Relaxed crystal structures

Sc2CrC3 (Pbam), relaxed in r2SCAN:
{"group": "Pbam", "cell": {"a": 5.772, "b": 14.095, "c": 3.284}, "sites": [["Sc", "2a", 0, 0, 0], ["Sc", "2d", 0, 0.5, 0.5], ["Sc", "4g", 0.1241, 0.3129, 0], ["Cr", "4h", 0.2013, 0.154, 0.5], ["C", "4g", 0.182, 0.592, 0], ["C", "4h", 0.1054, 0.7785, 0.5], ["C", "4h", 0.1376, 0.8825, 0.5]]}

USc5C5 (C2/m), relaxed in r2SCAN:
{"group": "C2/m", "cell": {"a": 10.755, "b": 4.704, "c": 6.719, "beta": 108.55}, "sites": [["U", "2a", 0, 0, 0], ["Sc", "2c", 0, 0, 0.5], ["Sc", "4i", 0.3152, 0, 0.667], ["Sc", "4i", 0.3248, 0, 0.1535], ["C", "2b", 0, 0.5, 0], ["C", "4i", 0.1578, 0, 0.8298], ["C", "4i", 0.1622, 0, 0.3286]]}
